Relaxed structures from a DFT study of AsH3 adsorbed on bare Pt(111)

They can include metastable forms and reference structures, such as a clean host or a free molecule. Learned potentials proposed many of the starting structures, and made any amorphous part.

A slab (AsH3Pt64), relaxed in r2SCAN+rVV10 with the first 32 atoms held:
68
Lattice="11.1024 0 0 -5.5512 9.615 0 0 0 24" pbc="T T F"
Pt 0 1.603 5
Pt 2.776 1.603 5
Pt 5.551 1.603 5
Pt 8.327 1.603 5
Pt -1.388 4.006 5
Pt 1.388 4.006 5
Pt 4.163 4.006 5
Pt 6.939 4.006 5
Pt -2.776 6.41 5
Pt 0 6.41 5
Pt 2.776 6.41 5
Pt 5.551 6.41 5
Pt -4.163 8.814 5
Pt -1.388 8.814 5
Pt 1.388 8.814 5
Pt 4.163 8.814 5
Pt 1.388 0.801 7.266
Pt 4.163 0.801 7.266
Pt 6.939 0.801 7.266
Pt 9.715 0.801 7.266
Pt 0 3.205 7.266
Pt 2.776 3.205 7.266
Pt 5.551 3.205 7.266
Pt 8.327 3.205 7.266
Pt -1.388 5.609 7.266
Pt 1.388 5.609 7.266
Pt 4.163 5.609 7.266
Pt 6.939 5.609 7.266
Pt -2.776 8.012 7.266
Pt 0 8.012 7.266
Pt 2.776 8.012 7.266
Pt 5.551 8.012 7.266
Pt 0 -0.001 9.51
Pt 5.55 0.001 9.51
Pt -1.384 2.406 9.504
Pt 1.384 2.404 9.502
Pt 4.161 2.403 9.508
Pt 6.94 2.402 9.508
Pt -0.001 4.823 9.541
Pt 2.776 4.807 9.51
Pt 5.551 4.809 9.508
Pt 8.326 4.806 9.51
Pt -4.161 7.213 9.502
Pt -1.374 7.204 9.541
Pt 1.374 7.202 9.541
Pt 4.159 7.213 9.504
Pt -2.775 9.61 9.504
Pt 2.776 9.611 9.502
Pt -0.001 1.597 11.795
Pt 2.774 1.601 11.791
Pt 5.55 1.608 11.793
Pt 8.327 1.602 11.791
Pt -1.403 3.978 11.791
Pt 1.404 3.977 11.783
Pt 4.168 4.003 11.793
Pt 6.933 4.003 11.793
Pt -2.809 6.41 11.783
Pt 2.807 6.411 11.791
Pt 5.55 6.411 11.791
Pt -4.169 8.816 11.795
Pt -1.405 8.84 11.791
Pt 1.404 8.842 11.783
Pt 4.167 8.816 11.795
Pt -0.001 6.409 11.901
As 0.002 6.402 14.228
H 0.774 5.307 14.904
H -1.328 6.277 14.911
H 0.563 7.613 14.913

A slab (AsH3Pt64), relaxed in r2SCAN+rVV10 with the first 32 atoms held:
68
Lattice="11.1024 0 0 -5.5512 9.615 0 0 0 24" pbc="T T F"
Pt 0 1.603 5
Pt 2.776 1.603 5
Pt 5.551 1.603 5
Pt 8.327 1.603 5
Pt -1.388 4.006 5
Pt 1.388 4.006 5
Pt 4.163 4.006 5
Pt 6.939 4.006 5
Pt -2.776 6.41 5
Pt 0 6.41 5
Pt 2.776 6.41 5
Pt 5.551 6.41 5
Pt -4.163 8.814 5
Pt -1.388 8.814 5
Pt 1.388 8.814 5
Pt 4.163 8.814 5
Pt 1.388 0.801 7.266
Pt 4.163 0.801 7.266
Pt 6.939 0.801 7.266
Pt 9.715 0.801 7.266
Pt 0 3.205 7.266
Pt 2.776 3.205 7.266
Pt 5.551 3.205 7.266
Pt 8.327 3.205 7.266
Pt -1.388 5.609 7.266
Pt 1.388 5.609 7.266
Pt 4.163 5.609 7.266
Pt 6.939 5.609 7.266
Pt -2.776 8.012 7.266
Pt 0 8.012 7.266
Pt 2.776 8.012 7.266
Pt 5.551 8.012 7.266
Pt 0.003 0.006 9.506
Pt 1.376 2.395 9.508
Pt 4.185 2.391 9.515
Pt 9.694 2.383 9.542
Pt -2.776 4.809 9.5
Pt -0.004 4.814 9.491
Pt 2.772 4.823 9.509
Pt 5.552 4.799 9.498
Pt -4.165 7.214 9.502
Pt -1.383 7.23 9.526
Pt 1.395 7.24 9.549
Pt 4.155 7.21 9.506
Pt -2.753 9.613 9.523
Pt 8.313 0.005 9.56
Pt 6.952 2.383 9.559
Pt 0.007 9.601 9.589
Pt 2.756 1.618 11.784
Pt -1.385 4.046 11.779
Pt 1.387 4.007 11.781
Pt 4.147 4.013 11.782
Pt 6.922 4.06 11.789
Pt -2.788 6.403 11.791
Pt -0.032 6.377 11.782
Pt 5.557 6.404 11.788
Pt -4.166 8.811 11.787
Pt 4.226 8.772 11.758
Pt 0.04 1.616 11.862
Pt 5.48 1.647 11.877
Pt 2.783 6.367 11.863
Pt -1.452 8.789 11.928
Pt 8.367 1.667 11.959
Pt 1.357 8.755 11.968
H 9.824 1.523 12.958
H 2.22 7.563 12.957
H -1.58 8.731 13.466
As 6.852 0.873 13.63

A slab (AsH3Pt64), relaxed in rev-vdW-DF2 with the first 32 atoms held:
68
Lattice="11.1835 0 0 -5.5917 9.6852 0 0 0 24.1752" pbc="T T F"
Pt 0 1.615 5.037
Pt 2.796 1.615 5.037
Pt 5.591 1.615 5.037
Pt 8.388 1.615 5.037
Pt -1.398 4.035 5.037
Pt 1.398 4.035 5.037
Pt 4.193 4.035 5.037
Pt 6.99 4.035 5.037
Pt -2.796 6.457 5.037
Pt 0 6.457 5.037
Pt 2.796 6.457 5.037
Pt 5.592 6.457 5.037
Pt -4.193 8.878 5.037
Pt -1.398 8.878 5.037
Pt 1.398 8.878 5.037
Pt 4.193 8.878 5.037
Pt 1.398 0.807 7.319
Pt 4.193 0.807 7.319
Pt 6.99 0.807 7.319
Pt 9.786 0.807 7.319
Pt 0 3.228 7.319
Pt 2.796 3.228 7.319
Pt 5.592 3.228 7.319
Pt 8.388 3.228 7.319
Pt -1.398 5.65 7.319
Pt 1.398 5.65 7.319
Pt 4.193 5.65 7.319
Pt 6.99 5.65 7.319
Pt -2.796 8.07 7.319
Pt 0 8.07 7.319
Pt 2.796 8.07 7.319
Pt 5.592 8.07 7.319
Pt 0.002 0.002 9.572
Pt 8.384 0.002 9.573
Pt -1.398 2.421 9.579
Pt 1.398 2.417 9.573
Pt 4.194 2.422 9.579
Pt 6.991 2.418 9.571
Pt -2.792 4.844 9.573
Pt -0.003 4.843 9.572
Pt 2.794 4.842 9.577
Pt 5.593 4.841 9.577
Pt -4.194 7.263 9.579
Pt -1.399 7.279 9.608
Pt 1.399 7.264 9.579
Pt 4.194 7.265 9.577
Pt -2.782 9.678 9.608
Pt -0.013 9.677 9.607
Pt -0.004 1.616 11.877
Pt 2.78 1.64 11.872
Pt 5.608 1.642 11.865
Pt 8.392 1.616 11.877
Pt -1.398 4.03 11.877
Pt 1.398 4.034 11.874
Pt 4.194 4.041 11.876
Pt 6.991 4.035 11.874
Pt -2.811 6.43 11.872
Pt 0.016 6.428 11.865
Pt 2.801 6.454 11.876
Pt 5.587 6.453 11.876
Pt -4.226 8.878 11.866
Pt 1.429 8.878 11.872
Pt 4.193 8.879 11.874
Pt -1.398 8.878 11.981
As -1.393 8.878 14.339
H 5.083 0.208 15.034
H -0.955 7.605 15.035
H -2.713 9.136 15.038

A slab (AsH3Pt64), relaxed in vdW-DF2 with the first 32 atoms held:
68
Lattice="11.6431 0 0 -5.8215 10.0832 0 0 0 25.1688" pbc="T T F"
Pt 0 1.681 5.244
Pt 2.911 1.681 5.244
Pt 5.821 1.681 5.244
Pt 8.732 1.681 5.244
Pt -1.456 4.201 5.244
Pt 1.456 4.201 5.244
Pt 4.366 4.201 5.244
Pt 7.277 4.201 5.244
Pt -2.911 6.722 5.244
Pt 0 6.722 5.244
Pt 2.911 6.722 5.244
Pt 5.821 6.722 5.244
Pt -4.366 9.243 5.244
Pt -1.456 9.243 5.244
Pt 1.456 9.243 5.244
Pt 4.366 9.243 5.244
Pt 1.456 0.84 7.62
Pt 4.366 0.84 7.62
Pt 7.277 0.84 7.62
Pt 10.188 0.84 7.62
Pt 0 3.361 7.62
Pt 2.911 3.361 7.62
Pt 5.821 3.361 7.62
Pt 8.732 3.361 7.62
Pt -1.456 5.882 7.62
Pt 1.456 5.882 7.62
Pt 4.366 5.882 7.62
Pt 7.277 5.882 7.62
Pt -2.911 8.402 7.62
Pt 0 8.402 7.62
Pt 2.911 8.402 7.62
Pt 5.821 8.402 7.62
Pt 0.005 0.004 9.96
Pt 8.726 0.003 9.961
Pt -1.455 2.52 9.973
Pt 1.455 2.513 9.961
Pt 4.366 2.52 9.969
Pt 7.278 2.514 9.959
Pt -2.904 5.045 9.961
Pt -0.006 5.043 9.96
Pt 2.908 5.04 9.968
Pt 5.824 5.039 9.968
Pt -4.365 7.562 9.969
Pt -1.456 7.587 10.02
Pt 1.455 7.563 9.969
Pt 4.366 7.565 9.968
Pt -2.889 10.071 10.02
Pt -0.021 10.07 10.019
Pt -0.007 1.684 12.378
Pt 2.886 1.722 12.363
Pt 5.847 1.724 12.355
Pt 8.739 1.684 12.378
Pt -1.455 4.193 12.378
Pt 1.453 4.198 12.372
Pt 4.366 4.21 12.373
Pt 7.281 4.2 12.372
Pt -2.935 6.679 12.364
Pt 0.026 6.677 12.355
Pt 2.919 6.717 12.373
Pt 5.813 6.716 12.373
Pt -4.417 9.242 12.355
Pt 1.504 9.242 12.363
Pt 4.365 9.246 12.372
Pt -1.456 9.242 12.522
As -1.46 9.241 14.96
H 5.272 0.139 15.681
H -1.067 7.961 15.68
H -2.766 9.539 15.679

A slab (AsH3Pt64), relaxed in RPBE with the first 32 atoms held:
68
Lattice="11.2922 0 0 -5.6461 9.7794 0 0 0 24.4104" pbc="T T F"
Pt 0 1.63 5.085
Pt 2.824 1.63 5.085
Pt 5.646 1.63 5.085
Pt 8.469 1.63 5.085
Pt -1.412 4.074 5.085
Pt 1.412 4.074 5.085
Pt 4.234 4.074 5.085
Pt 7.058 4.074 5.085
Pt -2.824 6.52 5.085
Pt 0 6.52 5.085
Pt 2.823 6.52 5.085
Pt 5.646 6.52 5.085
Pt -4.234 8.965 5.085
Pt -1.412 8.965 5.085
Pt 1.412 8.965 5.085
Pt 4.234 8.965 5.085
Pt 1.412 0.815 7.39
Pt 4.234 0.815 7.39
Pt 7.058 0.815 7.39
Pt 9.881 0.815 7.39
Pt 0 3.26 7.39
Pt 2.823 3.26 7.39
Pt 5.646 3.26 7.39
Pt 8.469 3.26 7.39
Pt -1.412 5.705 7.39
Pt 1.412 5.705 7.39
Pt 4.234 5.705 7.39
Pt 7.058 5.705 7.39
Pt -2.824 8.149 7.39
Pt 0 8.149 7.39
Pt 2.823 8.149 7.39
Pt 5.646 8.149 7.39
Pt 0.004 0.002 9.661
Pt 8.465 0.002 9.662
Pt -1.412 2.445 9.668
Pt 1.412 2.439 9.661
Pt 4.235 2.445 9.668
Pt 7.058 2.44 9.661
Pt -2.819 4.892 9.662
Pt -0.004 4.892 9.661
Pt 2.821 4.888 9.666
Pt 5.648 4.888 9.666
Pt -4.235 7.334 9.668
Pt 1.412 7.334 9.668
Pt 4.235 7.336 9.667
Pt -1.412 7.355 9.708
Pt -2.805 9.769 9.708
Pt -0.018 9.768 9.707
Pt -0.005 1.632 11.99
Pt 8.474 1.632 11.99
Pt 2.805 1.661 11.98
Pt 5.664 1.661 11.979
Pt -1.412 4.069 11.99
Pt 1.41 4.074 11.986
Pt 4.235 4.081 11.988
Pt 7.059 4.074 11.986
Pt -2.841 6.488 11.98
Pt 0.018 6.488 11.979
Pt 2.829 6.516 11.988
Pt 5.64 6.516 11.988
Pt -4.271 8.964 11.979
Pt 1.447 8.964 11.98
Pt 4.234 8.966 11.986
Pt -1.412 8.964 12.14
As -1.41 8.964 14.518
H -1.339 7.628 15.233
H -2.601 9.573 15.235
H -0.286 9.692 15.231

A slab (AsH3Pt64), relaxed in rev-vdW-DF2 with the first 32 atoms held:
68
Lattice="11.1835 0 0 -5.5917 9.6852 0 0 0 24.1752" pbc="T T F"
Pt 0 1.615 5.037
Pt 2.796 1.615 5.037
Pt 5.591 1.615 5.037
Pt 8.388 1.615 5.037
Pt -1.398 4.035 5.037
Pt 1.398 4.035 5.037
Pt 4.193 4.035 5.037
Pt 6.99 4.035 5.037
Pt -2.796 6.457 5.037
Pt 0 6.457 5.037
Pt 2.796 6.457 5.037
Pt 5.592 6.457 5.037
Pt -4.193 8.878 5.037
Pt -1.398 8.878 5.037
Pt 1.398 8.878 5.037
Pt 4.193 8.878 5.037
Pt 1.398 0.807 7.319
Pt 4.193 0.807 7.319
Pt 6.99 0.807 7.319
Pt 9.786 0.807 7.319
Pt 0 3.228 7.319
Pt 2.796 3.228 7.319
Pt 5.592 3.228 7.319
Pt 8.388 3.228 7.319
Pt -1.398 5.65 7.319
Pt 1.398 5.65 7.319
Pt 4.193 5.65 7.319
Pt 6.99 5.65 7.319
Pt -2.796 8.07 7.319
Pt 0 8.07 7.319
Pt 2.796 8.07 7.319
Pt 5.592 8.07 7.319
Pt 8.389 0.007 9.566
Pt -1.398 2.423 9.578
Pt 1.41 2.41 9.577
Pt 4.192 2.408 9.587
Pt 6.982 2.414 9.593
Pt -0.011 4.842 9.596
Pt 2.795 4.839 9.569
Pt 5.604 4.838 9.577
Pt -2.798 4.85 9.604
Pt -4.181 7.27 9.616
Pt -1.4 7.267 9.615
Pt 1.386 7.254 9.587
Pt 4.196 7.261 9.569
Pt -5.576 9.674 9.579
Pt -2.795 9.667 9.633
Pt -0.017 9.675 9.605
Pt 0.01 1.603 11.863
Pt 2.763 1.641 11.921
Pt 5.613 1.624 11.916
Pt 8.39 1.567 11.911
Pt -1.359 4.013 11.912
Pt 1.413 4.017 11.874
Pt 6.943 4.038 11.918
Pt 4.187 4.051 11.867
Pt 0.084 6.411 11.949
Pt 2.82 6.449 11.879
Pt 5.566 6.442 11.88
Pt 1.449 8.869 11.859
Pt 4.186 8.871 11.869
Pt -2.864 6.43 11.955
Pt -4.255 8.879 11.992
Pt -1.391 8.873 12.003
H 4.196 0.911 12.838
H 8.389 3.213 12.782
H -4.369 8.937 13.547
As -1.375 7.137 13.697

A slab (AsH3Pt64), relaxed in vdW-DF2 with the first 32 atoms held:
68
Lattice="11.6431 0 0 -5.8215 10.0832 0 0 0 25.1688" pbc="T T F"
Pt 0 1.681 5.244
Pt 2.911 1.681 5.244
Pt 5.821 1.681 5.244
Pt 8.732 1.681 5.244
Pt -1.456 4.201 5.244
Pt 1.456 4.201 5.244
Pt 4.366 4.201 5.244
Pt 7.277 4.201 5.244
Pt -2.911 6.722 5.244
Pt 0 6.722 5.244
Pt 2.911 6.722 5.244
Pt 5.821 6.722 5.244
Pt -4.366 9.243 5.244
Pt -1.456 9.243 5.244
Pt 1.456 9.243 5.244
Pt 4.366 9.243 5.244
Pt 1.456 0.84 7.62
Pt 4.366 0.84 7.62
Pt 7.277 0.84 7.62
Pt 10.188 0.84 7.62
Pt 0 3.361 7.62
Pt 2.911 3.361 7.62
Pt 5.821 3.361 7.62
Pt 8.732 3.361 7.62
Pt -1.456 5.882 7.62
Pt 1.456 5.882 7.62
Pt 4.366 5.882 7.62
Pt 7.277 5.882 7.62
Pt -2.911 8.402 7.62
Pt 0 8.402 7.62
Pt 2.911 8.402 7.62
Pt 5.821 8.402 7.62
Pt 8.736 0.004 9.95
Pt -1.454 2.518 9.966
Pt 1.473 2.503 9.966
Pt 4.364 2.496 9.981
Pt 7.268 2.51 9.988
Pt -0.017 5.043 9.994
Pt 2.909 5.034 9.957
Pt 5.841 5.037 9.966
Pt -2.913 5.056 10.005
Pt 1.434 7.545 9.985
Pt -4.342 7.571 10.029
Pt -1.459 7.563 10.021
Pt 4.371 7.555 9.958
Pt -2.908 10.05 10.05
Pt -5.789 10.058 9.975
Pt -0.027 10.064 10.007
Pt 1.525 9.223 12.346
Pt 8.732 1.605 12.416
Pt 0.018 1.653 12.352
Pt 2.865 1.702 12.43
Pt 5.854 1.685 12.421
Pt -1.395 4.158 12.404
Pt 1.476 4.168 12.373
Pt 4.359 4.217 12.356
Pt 7.213 4.204 12.427
Pt 2.944 6.706 12.379
Pt 5.793 6.697 12.384
Pt 4.356 9.228 12.364
Pt 0.114 6.649 12.489
Pt -2.999 6.681 12.495
Pt -1.439 9.212 12.548
Pt -4.453 9.237 12.557
H 8.741 3.33 13.175
H 4.372 0.969 13.255
H -4.549 9.29 14.122
As -1.425 7.399 14.234

A slab (AsH3Pt64), relaxed in RPBE with the first 32 atoms held:
68
Lattice="11.2922 0 0 -5.6461 9.7794 0 0 0 24.4104" pbc="T T F"
Pt 0 1.63 5.085
Pt 2.824 1.63 5.085
Pt 5.646 1.63 5.085
Pt 8.469 1.63 5.085
Pt -1.412 4.074 5.085
Pt 1.412 4.074 5.085
Pt 4.234 4.074 5.085
Pt 7.058 4.074 5.085
Pt -2.824 6.52 5.085
Pt 0 6.52 5.085
Pt 2.823 6.52 5.085
Pt 5.646 6.52 5.085
Pt -4.234 8.965 5.085
Pt -1.412 8.965 5.085
Pt 1.412 8.965 5.085
Pt 4.234 8.965 5.085
Pt 1.412 0.815 7.39
Pt 4.234 0.815 7.39
Pt 7.058 0.815 7.39
Pt 9.881 0.815 7.39
Pt 0 3.26 7.39
Pt 2.823 3.26 7.39
Pt 5.646 3.26 7.39
Pt 8.469 3.26 7.39
Pt -1.412 5.705 7.39
Pt 1.412 5.705 7.39
Pt 4.234 5.705 7.39
Pt 7.058 5.705 7.39
Pt -2.824 8.149 7.39
Pt 0 8.149 7.39
Pt 2.823 8.149 7.39
Pt 5.646 8.149 7.39
Pt 8.471 0.007 9.656
Pt -1.411 2.445 9.668
Pt 1.426 2.432 9.669
Pt 4.232 2.43 9.678
Pt 7.049 2.436 9.684
Pt -2.825 4.9 9.698
Pt -0.013 4.89 9.69
Pt 2.823 4.885 9.659
Pt 5.66 4.885 9.668
Pt -4.219 7.341 9.713
Pt -1.414 7.338 9.71
Pt 1.397 7.323 9.681
Pt 4.237 7.331 9.66
Pt -5.626 9.765 9.672
Pt -2.822 9.757 9.73
Pt -0.019 9.767 9.7
Pt 0.014 1.616 11.977
Pt 5.666 1.638 12.037
Pt 8.47 1.581 12.029
Pt 2.791 1.655 12.041
Pt -1.372 4.045 12.03
Pt 1.427 4.054 11.988
Pt 4.229 4.091 11.982
Pt 7.012 4.076 12.036
Pt 2.848 6.51 11.994
Pt 5.622 6.502 11.995
Pt 1.469 8.955 11.973
Pt 4.226 8.957 11.983
Pt -2.891 6.493 12.088
Pt 0.086 6.47 12.077
Pt -4.305 8.964 12.128
Pt -1.403 8.958 12.14
H 4.236 0.915 12.933
H 8.468 3.241 12.872
H -4.426 9.024 13.677
As -1.385 7.203 13.825
